Relaxed structures from a DFT study of InMe3 adsorbed on chlorinated monoclinic HfO2(-111), with 2.3 terminal Cl and 6.9 bridging Cl per nm²

They can include metastable forms and reference structures, such as a clean host or a free molecule. Learned potentials proposed many of the starting structures, and made any amorphous part.

A slab (C3Cl24H9Hf36InO60), relaxed in r2SCAN+rVV10 with the first 42 atoms held:
133
Lattice="11.8704 0 0 -4.9449 11.0328 0 0 0 32" pbc="T T F"
Cl 4.511 2.11 5
Cl -1.092 5.788 5.001
Cl 5.171 9.465 5
Cl -0.351 2.509 5.469
Cl 5.913 6.187 5.468
Cl 0.31 9.863 5.469
Cl 7.944 3.608 5.684
Cl 2.34 7.286 5.684
Cl -3.265 10.963 5.684
Cl 7.888 0.628 5.99
Cl 2.283 4.305 5.99
Cl -3.322 7.982 5.99
O 10.39 0.469 7.192
Hf 9.594 2.335 7.177
O 4.785 4.146 7.191
Hf 3.989 6.012 7.177
O -0.821 7.824 7.192
Hf -1.616 9.69 7.177
Hf 3.752 2.41 7.281
Hf -1.853 6.087 7.281
Hf 4.412 9.765 7.281
O 4.139 0.48 7.472
O -1.466 4.158 7.473
O 4.799 7.835 7.473
Hf 6.124 0.074 7.667
Hf 0.519 3.752 7.667
Hf 6.784 7.429 7.666
O 1.78 2.051 7.759
O 8.045 5.729 7.76
O 2.44 9.406 7.759
Hf 0.452 0.42 7.875
Hf 6.717 4.098 7.874
Hf 1.112 7.775 7.874
O 5.896 2.092 8.122
O 0.29 5.77 8.122
O 6.556 9.447 8.122
O -0.585 2.196 8.509
O 5.681 5.873 8.509
O 0.076 9.551 8.509
O 8.383 2.891 8.671
O 2.777 6.569 8.671
O -2.828 10.246 8.671
O 3.759 2.923 9.388
O -1.846 6.598 9.389
O 4.421 10.275 9.388
O 6.624 0.19 9.747
O 1.018 3.868 9.748
O 7.284 7.546 9.746
O 0.229 0.288 9.986
O 6.495 3.967 9.985
O 0.889 7.644 9.986
Hf 5.436 2.034 10.284
Hf -0.167 5.71 10.284
Hf 6.103 9.384 10.277
O 4.192 0.409 10.45
O -1.413 4.086 10.453
O 4.853 7.766 10.451
Hf -0.273 2.315 10.624
Hf 5.993 5.993 10.623
Hf 0.386 9.669 10.623
Hf 8.527 3.477 10.668
Hf 2.922 7.155 10.668
Hf -2.683 10.833 10.668
O 9.672 1.689 10.831
O 4.067 5.37 10.828
O -1.538 9.047 10.828
Hf 8.422 0.063 10.974
Hf 2.824 3.741 10.983
Hf -2.78 7.416 10.983
O 1.755 1.821 11.296
O 8.021 5.496 11.296
O 2.415 9.175 11.295
O 7.237 1.909 11.515
O 1.633 5.586 11.517
O -3.972 9.263 11.516
O 4.496 2.845 11.883
O -1.108 6.523 11.883
O 5.158 10.198 11.88
O -0.125 2.902 12.645
O 6.142 6.584 12.641
O 0.539 10.261 12.643
O 8.846 3.579 12.752
O 3.239 7.264 12.751
O -2.362 10.942 12.75
O 7.979 0.001 13.135
O 2.37 3.679 13.147
O -3.234 7.357 13.147
Hf 1.551 1.68 13.414
Hf 7.814 5.354 13.414
Hf 2.205 9.031 13.414
O 0.211 0.061 13.491
O 6.474 3.735 13.508
O 0.867 7.413 13.508
Hf 7.731 2.022 13.57
Hf 2.127 5.701 13.575
Hf -3.473 9.377 13.572
O 9.716 1.616 13.825
O 4.112 5.302 13.806
O -1.49 8.978 13.805
Hf 5.167 10.717 13.949
Hf 4.502 3.371 13.996
Hf -1.106 7.046 13.995
O 3.467 1.63 14.115
Hf -1.352 3.441 14.142
O -2.137 5.304 14.106
Hf 4.914 7.12 14.14
O 4.123 8.985 14.114
Hf -0.691 10.799 14.139
Cl 5.989 1.467 15.269
Cl 0.379 5.143 15.271
Cl 6.634 8.848 15.259
Cl 0.31 2.16 15.609
Cl 6.592 5.86 15.598
Cl 0.974 9.523 15.608
Cl 8.588 3.268 15.811
Cl 2.977 6.939 15.805
Cl -2.622 10.615 15.808
Cl 3.789 3.673 16.286
Cl -1.837 7.344 16.281
Cl 4.378 11.031 16.267
H 5.137 7.41 17.784
H 6.788 7.998 18.105
H 0.247 0.478 18.522
C 5.764 7.968 18.482
H 2.279 9.315 18.763
In 4.946 9.949 18.898
H 7.378 0.029 19.05
H 10.781 1.52 19.05
C 11.275 0.562 19.212
C 2.82 10.079 19.325
H 5.772 7.404 19.418
H -0.199 0.549 20.228
H 2.619 9.921 20.386

A slab (C3Cl24H9Hf36InO60), relaxed in r2SCAN+rVV10 with the first 42 atoms held:
133
Lattice="11.8704 0 0 -4.9449 11.0328 0 0 0 32" pbc="T T F"
Cl 4.511 2.11 5
Cl -1.092 5.788 5.001
Cl 5.171 9.465 5
Cl -0.351 2.509 5.469
Cl 5.913 6.187 5.468
Cl 0.31 9.863 5.469
Cl 7.944 3.608 5.684
Cl 2.34 7.286 5.684
Cl -3.265 10.963 5.684
Cl 7.888 0.628 5.99
Cl 2.283 4.305 5.99
Cl -3.322 7.982 5.99
O 10.39 0.469 7.192
Hf 9.594 2.335 7.177
O 4.785 4.146 7.191
Hf 3.989 6.012 7.177
O -0.821 7.824 7.192
Hf -1.616 9.69 7.177
Hf 3.752 2.41 7.281
Hf -1.853 6.087 7.281
Hf 4.412 9.765 7.281
O 4.139 0.48 7.472
O -1.466 4.158 7.473
O 4.799 7.835 7.473
Hf 6.124 0.074 7.667
Hf 0.519 3.752 7.667
Hf 6.784 7.429 7.666
O 1.78 2.051 7.759
O 8.045 5.729 7.76
O 2.44 9.406 7.759
Hf 0.452 0.42 7.875
Hf 6.717 4.098 7.874
Hf 1.112 7.775 7.874
O 5.896 2.092 8.122
O 0.29 5.77 8.122
O 6.556 9.447 8.122
O -0.585 2.196 8.509
O 5.681 5.873 8.509
O 0.076 9.551 8.509
O 8.383 2.891 8.671
O 2.777 6.569 8.671
O -2.828 10.246 8.671
O 3.759 2.923 9.388
O -1.846 6.598 9.388
O 4.421 10.275 9.387
O 6.624 0.19 9.746
O 1.018 3.868 9.748
O 7.284 7.546 9.746
O 0.229 0.289 9.986
O 6.495 3.967 9.985
O 0.889 7.644 9.986
Hf 5.436 2.034 10.284
Hf -0.167 5.71 10.285
Hf 6.103 9.384 10.277
O 4.192 0.409 10.449
O -1.413 4.086 10.453
O 4.853 7.766 10.451
Hf -0.273 2.315 10.624
Hf 5.993 5.993 10.624
Hf 0.386 9.669 10.623
Hf 8.527 3.477 10.668
Hf 2.922 7.155 10.668
Hf -2.683 10.833 10.668
O 9.672 1.689 10.831
O 4.067 5.37 10.828
O -1.538 9.047 10.828
Hf 8.422 0.063 10.974
Hf 2.824 3.741 10.983
Hf -2.78 7.416 10.983
O 1.755 1.821 11.296
O 8.02 5.497 11.296
O 2.415 9.175 11.294
O 7.237 1.909 11.515
O 1.634 5.586 11.517
O -3.972 9.263 11.516
O 4.496 2.845 11.883
O -1.108 6.523 11.883
O 5.158 10.197 11.88
O -0.125 2.902 12.645
O 6.142 6.585 12.642
O 0.539 10.262 12.642
O 8.846 3.579 12.752
O 3.239 7.265 12.751
O -2.362 10.942 12.75
O 7.979 0.001 13.135
O 2.37 3.679 13.148
O -3.234 7.357 13.147
Hf 1.551 1.679 13.414
Hf 7.813 5.355 13.414
Hf 2.205 9.031 13.413
O 0.211 0.061 13.491
O 6.474 3.735 13.507
O 0.868 7.412 13.507
Hf 7.731 2.022 13.571
Hf 2.127 5.701 13.575
Hf -3.474 9.377 13.572
O 9.716 1.616 13.825
O 4.113 5.302 13.807
O -1.49 8.978 13.804
Hf 5.167 10.717 13.949
Hf 4.501 3.371 13.996
Hf -1.105 7.047 13.995
O 3.467 1.629 14.115
Hf -1.352 3.441 14.142
O -2.137 5.304 14.106
Hf 4.913 7.121 14.141
O 4.122 8.986 14.118
Hf -0.69 10.799 14.139
Cl 5.989 1.467 15.269
Cl 0.379 5.142 15.27
Cl 6.634 8.848 15.259
Cl 0.31 2.16 15.609
Cl 6.593 5.862 15.598
Cl 0.974 9.523 15.606
Cl 8.587 3.27 15.81
Cl 2.976 6.938 15.805
Cl -2.623 10.614 15.806
Cl 9.332 0.007 16.268
Cl 3.79 3.673 16.287
Cl -1.837 7.345 16.28
H 5.15 7.373 17.773
H 6.732 8.109 18.13
C 5.709 7.981 18.486
H 2.107 9.008 18.585
H -0.108 0.586 18.798
H 2.112 10.775 18.752
In 4.705 9.874 18.901
C 2.543 9.847 19.129
H 10.303 1.494 19.24
C 10.859 0.571 19.411
H 5.754 7.411 19.418
H 2.265 9.749 20.18
H 11.164 0.544 20.459

A slab (C3Cl24H9Hf36InO60), relaxed in r2SCAN+rVV10 with the first 42 atoms held:
133
Lattice="11.8704 0 0 -4.9449 11.0328 0 0 0 32" pbc="T T F"
Cl 4.511 2.11 5
Cl -1.092 5.788 5.001
Cl 5.171 9.465 5
Cl -0.351 2.509 5.469
Cl 5.913 6.187 5.468
Cl 0.31 9.863 5.469
Cl 7.944 3.608 5.684
Cl 2.34 7.286 5.684
Cl -3.265 10.963 5.684
Cl 7.888 0.628 5.99
Cl 2.283 4.305 5.99
Cl -3.322 7.982 5.99
O 10.39 0.469 7.192
Hf 9.594 2.335 7.177
O 4.785 4.146 7.191
Hf 3.989 6.012 7.177
O -0.821 7.824 7.192
Hf -1.616 9.69 7.177
Hf 3.752 2.41 7.281
Hf -1.853 6.087 7.281
Hf 4.412 9.765 7.281
O 4.139 0.48 7.472
O -1.466 4.158 7.473
O 4.799 7.835 7.473
Hf 6.124 0.074 7.667
Hf 0.519 3.752 7.667
Hf 6.784 7.429 7.666
O 1.78 2.051 7.759
O 8.045 5.729 7.76
O 2.44 9.406 7.759
Hf 0.452 0.42 7.875
Hf 6.717 4.098 7.874
Hf 1.112 7.775 7.874
O 5.896 2.092 8.122
O 0.29 5.77 8.122
O 6.556 9.447 8.122
O -0.585 2.196 8.509
O 5.681 5.873 8.509
O 0.076 9.551 8.509
O 8.383 2.891 8.671
O 2.777 6.569 8.671
O -2.828 10.246 8.671
O 3.761 2.921 9.389
O -1.847 6.6 9.388
O 4.419 10.275 9.388
O 6.625 0.19 9.747
O 1.02 3.868 9.746
O 7.283 7.545 9.748
O 0.229 0.289 9.985
O 6.494 3.966 9.986
O 0.89 7.645 9.986
Hf 5.443 2.03 10.28
Hf -0.17 5.712 10.284
Hf 6.098 9.387 10.284
O 4.193 0.411 10.451
O -1.413 4.087 10.451
O 4.851 7.763 10.453
Hf -0.273 2.314 10.622
Hf 5.992 5.992 10.623
Hf 0.387 9.671 10.624
Hf 8.527 3.477 10.668
Hf 2.922 7.154 10.668
Hf -2.682 10.833 10.667
O 9.672 1.691 10.826
O 4.066 5.366 10.832
O -1.537 9.048 10.826
Hf 8.43 0.062 10.983
Hf 2.818 3.74 10.977
Hf -2.781 7.419 10.982
O 1.756 1.82 11.293
O 8.02 5.498 11.296
O 2.415 9.174 11.299
O 7.239 1.907 11.518
O 1.631 5.586 11.517
O -3.971 9.264 11.514
O 4.498 2.842 11.884
O -1.108 6.525 11.882
O 5.156 10.199 11.882
O -0.117 2.905 12.64
O 6.138 6.576 12.645
O 0.538 10.264 12.643
O 8.846 3.586 12.748
O -2.364 10.944 12.748
O 3.241 7.256 12.753
O 7.975 0.002 13.149
O 2.374 3.678 13.14
O -3.238 7.357 13.146
Hf 1.546 1.674 13.412
Hf 7.816 5.356 13.413
Hf 2.208 9.033 13.415
O 0.206 0.058 13.502
O 6.475 3.736 13.496
O 0.87 7.414 13.51
Hf 7.737 2.022 13.577
Hf 2.126 5.699 13.572
Hf -3.478 9.379 13.573
O 9.723 1.622 13.797
O 4.109 5.293 13.831
O -1.491 8.979 13.798
Hf 4.507 3.362 13.96
Hf -1.103 7.05 13.995
Hf 5.16 10.724 13.992
O 3.463 1.63 14.121
Hf -1.35 3.445 14.134
O -2.135 5.308 14.105
Hf 4.912 7.12 14.141
O 4.126 8.982 14.107
Hf -0.693 10.798 14.14
Cl 5.978 1.492 15.276
Cl 0.382 5.145 15.27
Cl 6.64 8.821 15.267
Cl 0.312 2.166 15.606
Cl 6.577 5.839 15.608
Cl 0.976 9.536 15.606
Cl 8.595 3.266 15.793
Cl 2.982 6.948 15.812
Cl -2.641 10.607 15.787
Cl 3.729 3.676 16.285
Cl -1.827 7.349 16.28
Cl 4.423 11.029 16.277
H 4.569 0.167 17.856
H 6.757 4.16 18.135
H 7.219 2.454 18.307
H 2.953 0.478 18.524
C 4.021 0.625 18.683
C 6.633 3.264 18.744
In 4.533 2.726 18.929
H 2.088 3.894 19.384
H 3.34 5.149 19.438
H 4.304 0.086 19.59
H 7.04 3.48 19.734
C 3.092 4.131 19.739
H 3.084 4.091 20.83

A slab (C3Cl24H9Hf36InO60), relaxed in r2SCAN+rVV10 with the first 42 atoms held:
133
Lattice="11.8704 0 0 -4.9449 11.0328 0 0 0 32" pbc="T T F"
Cl 4.511 2.11 5
Cl -1.092 5.788 5.001
Cl 5.171 9.465 5
Cl -0.351 2.509 5.469
Cl 5.913 6.187 5.468
Cl 0.31 9.863 5.469
Cl 7.944 3.608 5.684
Cl 2.34 7.286 5.684
Cl -3.265 10.963 5.684
Cl 7.888 0.628 5.99
Cl 2.283 4.305 5.99
Cl -3.322 7.982 5.99
O 10.39 0.469 7.192
Hf 9.594 2.335 7.177
O 4.785 4.146 7.191
Hf 3.989 6.012 7.177
O -0.821 7.824 7.192
Hf -1.616 9.69 7.177
Hf 3.752 2.41 7.281
Hf -1.853 6.087 7.281
Hf 4.412 9.765 7.281
O 4.139 0.48 7.472
O -1.466 4.158 7.473
O 4.799 7.835 7.473
Hf 6.124 0.074 7.667
Hf 0.519 3.752 7.667
Hf 6.784 7.429 7.666
O 1.78 2.051 7.759
O 8.045 5.729 7.76
O 2.44 9.406 7.759
Hf 0.452 0.42 7.875
Hf 6.717 4.098 7.874
Hf 1.112 7.775 7.874
O 5.896 2.092 8.122
O 0.29 5.77 8.122
O 6.556 9.447 8.122
O -0.585 2.196 8.509
O 5.681 5.873 8.509
O 0.076 9.551 8.509
O 8.383 2.891 8.671
O 2.777 6.569 8.671
O -2.828 10.246 8.671
O 3.761 2.921 9.389
O -1.846 6.599 9.388
O 4.42 10.276 9.389
O 6.625 0.19 9.747
O 1.019 3.868 9.747
O 7.284 7.545 9.748
O 0.229 0.289 9.985
O 6.494 3.966 9.986
O 0.89 7.645 9.986
Hf 5.441 2.03 10.282
Hf -0.169 5.712 10.284
Hf 6.1 9.387 10.284
O 4.192 0.41 10.45
O -1.413 4.086 10.45
O 4.852 7.764 10.451
Hf -0.274 2.315 10.623
Hf 5.992 5.993 10.623
Hf 0.388 9.67 10.624
Hf 8.527 3.478 10.667
Hf 2.922 7.155 10.668
Hf -2.683 10.831 10.666
O 9.671 1.691 10.829
O 4.067 5.367 10.831
O -1.538 9.047 10.826
Hf 8.43 0.06 10.982
Hf 2.821 3.74 10.978
Hf -2.781 7.418 10.983
O 1.755 1.82 11.293
O 8.019 5.498 11.295
O 2.415 9.174 11.297
O 7.239 1.909 11.515
O 1.633 5.586 11.515
O -3.97 9.265 11.516
O 4.496 2.838 11.886
O -1.11 6.519 11.883
O 5.158 10.198 11.884
O -0.123 2.902 12.644
O 6.138 6.58 12.644
O 0.537 10.262 12.642
O -2.364 10.945 12.75
O 8.846 3.587 12.75
O 3.241 7.261 12.751
O 7.978 0.002 13.145
O 2.373 3.677 13.141
O -3.238 7.357 13.146
Hf 1.546 1.676 13.407
Hf 7.81 5.357 13.412
Hf 2.205 9.033 13.414
O 0.208 0.058 13.509
O 6.473 3.737 13.499
O 0.868 7.414 13.507
Hf 7.734 2.022 13.569
Hf 2.125 5.7 13.569
Hf -3.476 9.377 13.576
O 9.719 1.623 13.811
O 4.109 5.295 13.822
O -1.49 8.977 13.797
Hf 4.501 3.363 13.973
Hf -1.105 7.046 13.996
Hf 5.16 10.723 13.992
O 3.453 1.632 14.134
Hf -1.357 3.448 14.136
O -2.147 5.308 14.116
Hf 4.909 7.12 14.141
O 4.122 8.983 14.115
Hf -0.696 10.799 14.14
Cl 5.98 1.475 15.248
Cl 0.378 5.136 15.252
Cl 6.643 8.82 15.266
Cl 0.314 2.159 15.61
Cl 6.578 5.842 15.608
Cl 0.976 9.53 15.605
Cl 8.589 3.255 15.812
Cl 2.977 6.939 15.81
Cl -2.622 10.6 15.807
Cl 3.795 3.677 16.302
Cl -1.813 7.344 16.285
Cl 4.445 11.02 16.289
H 1.508 5.18 18.022
H 6.815 0.528 18.067
H 5.045 0.58 18.064
H -0.067 4.373 18.168
H 5.968 2.058 18.311
C 5.942 0.989 18.537
In 1.962 2.42 18.609
C 0.945 4.431 18.586
H 0.847 4.793 19.615
C 5.923 0.738 20.038
H 0.958 10.703 20.26
H 5.041 1.186 20.499
H 6.805 1.161 20.522

The free adsorbate (C3H9In), relaxed in r2SCAN+rVV10:
13
C3H9In
In -0.001 0.008 -0.009
C -2.032 0.45 0.612
H -2.089 0.415 1.703
H -2.738 -0.28 0.216
H -2.333 1.448 0.296
C 1.484 1.585 -0.102
H 1.024 2.572 -0.138
H 2.129 1.46 -0.972
H 2.117 1.537 0.786
C 0.546 -2.028 -0.52
H 0.058 -2.741 0.145
H 0.212 -2.244 -1.538
H 1.624 -2.18 -0.478
